Relaxed structures from a DFT study of Al(Me-amd)Cl2 adsorbed on Al/Ir-terminated IrAl(110)

They can include metastable forms and reference structures, such as a clean host or a free molecule. Learned potentials proposed many of the starting structures, and made any amorphous part.

A slab (Al33C4Cl2H9Ir32N2), relaxed in rev-vdW-DF2 with the first 32 atoms held:
82
Lattice="10.4141 0 0 -3.4714 9.8185 0 0 0 25" pbc="T T F"
Ir 0.868 1.227 6
Al 3.471 1.227 6
Ir 6.075 1.227 6
Al 8.678 1.227 6
Al 0 3.682 6
Ir 2.603 3.682 6
Al 5.207 3.682 6
Ir 7.81 3.682 6
Ir -0.868 6.136 6
Al 1.736 6.136 6
Ir 4.339 6.136 6
Al 6.943 6.136 6
Al -1.736 8.591 6
Ir 0.868 8.591 6
Al 3.471 8.591 6
Ir 6.075 8.591 6
Al 0 0 8.126
Ir 2.603 0 8.126
Al 5.207 0 8.126
Ir 7.81 0 8.126
Ir -0.868 2.455 8.126
Al 1.736 2.455 8.126
Ir 4.339 2.455 8.126
Al 6.943 2.455 8.126
Al -1.736 4.909 8.126
Ir 0.868 4.909 8.126
Al 3.471 4.909 8.126
Ir 6.075 4.909 8.126
Ir -2.603 7.364 8.126
Al 0 7.364 8.126
Ir 2.603 7.364 8.126
Al 5.207 7.364 8.126
Ir 0.874 1.219 10.194
Ir 6.093 1.218 10.225
Al 0.019 3.69 10.241
Ir 2.637 3.651 10.195
Ir 7.797 3.689 10.231
Ir -0.867 6.141 10.189
Ir 4.355 6.121 10.209
Ir 0.869 8.579 10.196
Ir 6.038 8.627 10.211
Al 3.468 1.202 10.271
Al 8.674 1.242 10.322
Al 5.228 3.676 10.294
Al 1.732 6.115 10.258
Al 6.952 6.146 10.286
Al -1.739 8.592 10.257
Al 3.464 8.594 10.29
Ir 4.393 2.443 12.339
Ir -0.766 2.501 12.265
Ir 0.875 4.88 12.271
Ir 6.131 4.872 12.349
Ir 2.6 7.303 12.26
Ir -2.57 7.402 12.271
Ir -0.872 9.781 12.28
Al 5.251 7.348 12.363
Al 1.711 9.797 12.42
Ir 4.364 9.773 12.431
Al 0.029 0.025 12.502
Al 3.426 4.852 12.456
Al -1.691 4.953 12.464
Al 1.819 2.452 12.566
Al 0.015 7.326 12.555
Al 7.069 2.422 12.682
N 7.497 0.006 14.558
Al 5.051 2.856 14.627
H 3.51 7.789 14.694
N 7.028 2.312 14.757
H 7.891 4.244 14.912
Cl 5.418 5.106 14.882
H 5.212 8.169 15.074
C 4.173 8.509 15.204
C 7.222 1.032 15.317
H 8.954 2.925 15.456
C 7.917 3.295 15.459
H 3.935 8.513 16.272
Cl 4.057 2.249 16.433
H 7.59 3.499 16.488
C 7.122 0.909 16.82
H 6.361 0.167 17.098
H 8.083 0.598 17.258
H 6.816 1.855 17.27

A slab (Al33C4Cl2H9Ir32N2), relaxed in rev-vdW-DF2 with the first 32 atoms held:
82
Lattice="10.4141 0 0 -3.4714 9.8185 0 0 0 25" pbc="T T F"
Ir 0.868 1.227 6
Al 3.471 1.227 6
Ir 6.075 1.227 6
Al 8.678 1.227 6
Al 0 3.682 6
Ir 2.603 3.682 6
Al 5.207 3.682 6
Ir 7.81 3.682 6
Ir -0.868 6.136 6
Al 1.736 6.136 6
Ir 4.339 6.136 6
Al 6.943 6.136 6
Al -1.736 8.591 6
Ir 0.868 8.591 6
Al 3.471 8.591 6
Ir 6.075 8.591 6
Al 0 0 8.126
Ir 2.603 0 8.126
Al 5.207 0 8.126
Ir 7.81 0 8.126
Ir -0.868 2.455 8.126
Al 1.736 2.455 8.126
Ir 4.339 2.455 8.126
Al 6.943 2.455 8.126
Al -1.736 4.909 8.126
Ir 0.868 4.909 8.126
Al 3.471 4.909 8.126
Ir 6.075 4.909 8.126
Ir -2.603 7.364 8.126
Al 0 7.364 8.126
Ir 2.603 7.364 8.126
Al 5.207 7.364 8.126
Ir 0.897 1.204 10.228
Ir 6.078 1.229 10.187
Ir 2.611 3.679 10.193
Al 5.211 3.682 10.25
Ir 7.815 3.676 10.193
Ir -0.888 6.15 10.196
Ir 4.339 6.135 10.204
Ir 0.827 8.618 10.218
Ir 6.097 8.579 10.209
Al 3.472 1.231 10.304
Al 8.697 1.219 10.271
Al 0.005 3.69 10.255
Al 1.725 6.139 10.266
Al 6.925 6.12 10.265
Al -1.74 8.602 10.328
Al 3.477 8.582 10.259
Ir -0.829 2.47 12.259
Ir 4.386 2.487 12.271
Ir 0.868 4.902 12.271
Ir 6.065 4.874 12.262
Ir 7.796 7.312 12.334
Ir 2.604 7.355 12.262
Ir 4.371 9.785 12.252
Al 5.263 0.006 12.411
Al 1.767 2.483 12.436
Ir -0.815 9.8 12.447
Al 6.989 2.438 12.49
Al -1.726 4.904 12.529
Al 3.462 4.913 12.519
Al -0.007 7.313 12.503
Al 0.006 0.007 12.709
Al 5.192 7.338 12.654
N 2.522 0.277 14.574
Al 7.395 7.708 14.688
N -3.255 9.774 14.776
H 8.536 0.021 14.938
H 1.019 9.457 14.902
H 4.26 1.404 15.051
C 1.429 0.413 15.289
C 3.81 0.42 15.27
Cl 5.338 7.078 15.302
H 9.336 1.52 15.438
C 9.406 0.421 15.478
Cl -1.696 7.205 16.315
H 3.716 0.27 16.352
H 9.365 0.067 16.518
C 1.439 1.022 16.663
H 2.342 1.609 16.847
H 0.579 1.693 16.775
H 1.354 0.237 17.432

A slab (Al33C4Cl2H9Ir32N2), relaxed in rev-vdW-DF2 with the first 32 atoms held:
82
Lattice="10.4141 0 0 -3.4714 9.8185 0 0 0 25" pbc="T T F"
Ir 0.868 1.227 6
Al 3.471 1.227 6
Ir 6.075 1.227 6
Al 8.678 1.227 6
Al 0 3.682 6
Ir 2.603 3.682 6
Al 5.207 3.682 6
Ir 7.81 3.682 6
Ir -0.868 6.136 6
Al 1.736 6.136 6
Ir 4.339 6.136 6
Al 6.943 6.136 6
Al -1.736 8.591 6
Ir 0.868 8.591 6
Al 3.471 8.591 6
Ir 6.075 8.591 6
Al 0 0 8.126
Ir 2.603 0 8.126
Al 5.207 0 8.126
Ir 7.81 0 8.126
Ir -0.868 2.455 8.126
Al 1.736 2.455 8.126
Ir 4.339 2.455 8.126
Al 6.943 2.455 8.126
Al -1.736 4.909 8.126
Ir 0.868 4.909 8.126
Al 3.471 4.909 8.126
Ir 6.075 4.909 8.126
Ir -2.603 7.364 8.126
Al 0 7.364 8.126
Ir 2.603 7.364 8.126
Al 5.207 7.364 8.126
Ir 0.882 1.223 10.184
Ir 6.072 1.223 10.193
Al 8.672 1.208 10.232
Ir 2.561 3.71 10.229
Ir 7.804 3.689 10.218
Ir -0.866 6.126 10.243
Ir 4.357 6.118 10.2
Ir 0.876 8.595 10.184
Ir 6.108 8.565 10.21
Al 3.475 1.24 10.255
Al -0.003 3.688 10.313
Al 5.198 3.67 10.275
Al 1.736 6.135 10.302
Al 6.958 6.129 10.308
Al -1.719 8.595 10.282
Al 3.485 8.593 10.254
Ir 9.546 2.347 12.234
Ir 2.65 0.037 12.27
Ir 4.334 2.432 12.274
Ir 2.635 7.403 12.263
Ir 4.371 9.805 12.265
Ir 0.929 4.886 12.45
Ir 6.106 4.936 12.37
Ir -2.517 7.338 12.355
Al 0.053 7.416 12.394
Al 1.74 2.436 12.507
Al 6.913 2.433 12.453
Al 3.536 4.905 12.47
Al 5.194 7.359 12.454
Al -3.437 9.792 12.459
Al 5.252 0.016 12.558
Al 8.724 4.766 12.614
N 0.58 5.324 14.566
Al 6.904 5.486 14.617
N 8.736 4.653 14.664
H 2.22 6.648 14.697
Cl 7.612 7.633 14.902
H 9.387 2.625 14.979
H 7.615 2.858 14.981
C 8.573 3.299 15.295
H 2.526 4.998 15.29
C -0.523 5.223 15.255
C 1.783 5.81 15.268
H 1.583 6.139 16.293
H 8.547 3.379 16.392
Cl 5.888 5.034 16.468
C -0.639 5.624 16.707
H -0.396 6.689 16.83
H -1.667 5.471 17.055
H 0.042 5.046 17.349

A slab (Al33C4Cl2H9Ir32N2), relaxed in rev-vdW-DF2 with the first 32 atoms held:
82
Lattice="10.4141 0 0 -3.4714 9.8185 0 0 0 25" pbc="T T F"
Ir 0.868 1.227 6
Al 3.471 1.227 6
Ir 6.075 1.227 6
Al 8.678 1.227 6
Al 0 3.682 6
Ir 2.603 3.682 6
Al 5.207 3.682 6
Ir 7.81 3.682 6
Ir -0.868 6.136 6
Al 1.736 6.136 6
Ir 4.339 6.136 6
Al 6.943 6.136 6
Al -1.736 8.591 6
Ir 0.868 8.591 6
Al 3.471 8.591 6
Ir 6.075 8.591 6
Al 0 0 8.126
Ir 2.603 0 8.126
Al 5.207 0 8.126
Ir 7.81 0 8.126
Ir -0.868 2.455 8.126
Al 1.736 2.455 8.126
Ir 4.339 2.455 8.126
Al 6.943 2.455 8.126
Al -1.736 4.909 8.126
Ir 0.868 4.909 8.126
Al 3.471 4.909 8.126
Ir 6.075 4.909 8.126
Ir -2.603 7.364 8.126
Al 0 7.364 8.126
Ir 2.603 7.364 8.126
Al 5.207 7.364 8.126
Ir 0.869 1.227 10.192
Ir 6.056 1.239 10.229
Ir 2.649 3.648 10.213
Ir 7.809 3.688 10.211
Ir -0.868 6.133 10.188
Ir 4.341 6.137 10.192
Ir 0.863 8.597 10.21
Ir 6.043 8.611 10.193
Al 3.483 1.212 10.318
Al 8.677 1.246 10.269
Al 0.013 3.689 10.26
Al 5.22 3.675 10.316
Al 1.732 6.127 10.259
Al 6.943 6.153 10.257
Al -1.756 8.579 10.252
Al 3.449 8.591 10.273
Ir 7.796 0.013 12.316
Ir -0.845 2.482 12.259
Ir 0.883 4.9 12.267
Ir 6.103 4.969 12.278
Ir 2.579 7.356 12.263
Ir 7.794 7.368 12.271
Ir -0.931 9.761 12.267
Ir 4.32 2.439 12.446
Al 3.481 4.94 12.42
Al 1.715 2.437 12.451
Al 6.96 2.495 12.536
Al -1.703 4.951 12.524
Al -0.026 7.325 12.485
Al 5.207 7.411 12.537
Al 6.894 9.795 12.532
Al 1.699 9.812 12.708
N 4.284 2.316 14.592
Al 7.305 0.325 14.667
N 5.239 0.167 14.751
H 2.982 3.961 14.769
H 1.844 7.883 14.885
Cl 7.496 2.492 15.236
C 4.691 1.319 15.335
C 3.857 3.541 15.284
H 4.675 4.282 15.251
H 0.278 8.587 15.373
C 1.371 8.717 15.429
H 3.566 3.366 16.326
Cl 4.578 8.99 16.322
H 1.707 8.664 16.472
C 4.684 1.387 16.844
H 3.665 1.267 17.247
H 5.085 2.347 17.19
H 5.315 0.6 17.267

A slab (Al33C4Cl2H9Ir32N2), relaxed in rev-vdW-DF2 with the first 32 atoms held:
82
Lattice="10.4141 0 0 -3.4714 9.8185 0 0 0 25" pbc="T T F"
Ir 0.868 1.227 6
Al 3.471 1.227 6
Ir 6.075 1.227 6
Al 8.678 1.227 6
Al 0 3.682 6
Ir 2.603 3.682 6
Al 5.207 3.682 6
Ir 7.81 3.682 6
Ir -0.868 6.136 6
Al 1.736 6.136 6
Ir 4.339 6.136 6
Al 6.943 6.136 6
Al -1.736 8.591 6
Ir 0.868 8.591 6
Al 3.471 8.591 6
Ir 6.075 8.591 6
Al 0 0 8.126
Ir 2.603 0 8.126
Al 5.207 0 8.126
Ir 7.81 0 8.126
Ir -0.868 2.455 8.126
Al 1.736 2.455 8.126
Ir 4.339 2.455 8.126
Al 6.943 2.455 8.126
Al -1.736 4.909 8.126
Ir 0.868 4.909 8.126
Al 3.471 4.909 8.126
Ir 6.075 4.909 8.126
Ir -2.603 7.364 8.126
Al 0 7.364 8.126
Ir 2.603 7.364 8.126
Al 5.207 7.364 8.126
Ir 0.848 1.238 10.213
Ir 6.078 1.223 10.196
Ir 2.582 3.697 10.225
Ir 7.824 3.666 10.19
Ir -0.845 6.122 10.214
Ir 4.336 6.138 10.195
Al -1.749 8.6 10.248
Ir 0.881 8.585 10.183
Ir 6.076 8.587 10.195
Al 3.464 1.239 10.268
Al 8.678 1.201 10.273
Al 0.015 3.68 10.299
Al 5.209 3.682 10.259
Al 1.745 6.137 10.296
Al 6.941 6.133 10.267
Al 3.481 8.594 10.263
Ir -0.869 9.802 12.231
Ir -0.872 2.468 12.333
Ir 4.361 2.463 12.269
Ir 6.062 4.897 12.269
Ir -2.586 7.379 12.255
Ir 2.632 7.398 12.279
Ir 4.365 9.797 12.281
Ir 0.928 4.86 12.367
Al 8.618 4.901 12.429
Al 0.026 7.384 12.42
Al 5.216 0.018 12.498
Al 6.962 2.454 12.528
Al 3.498 4.916 12.484
Al 5.243 7.365 12.493
Al 1.777 2.357 12.74
Al 0.015 0.064 12.902
Al -0.321 2.926 14.645
N 0.41 0.069 14.87
N 1.508 2.13 14.943
Cl 0.286 5.134 14.855
H 2.599 3.912 15.164
H 5.864 8.452 15.156
C 1.263 0.868 15.475
H 3.533 2.457 15.545
H 7.501 7.851 15.51
C 2.543 2.927 15.639
C 6.833 8.724 15.6
Cl 8.988 2.541 16.454
C 1.952 0.468 16.745
H 3.022 0.708 16.68
H 2.296 3.079 16.701
H 6.657 8.961 16.658
H -1.619 9.216 16.937
H 1.541 1.025 17.603
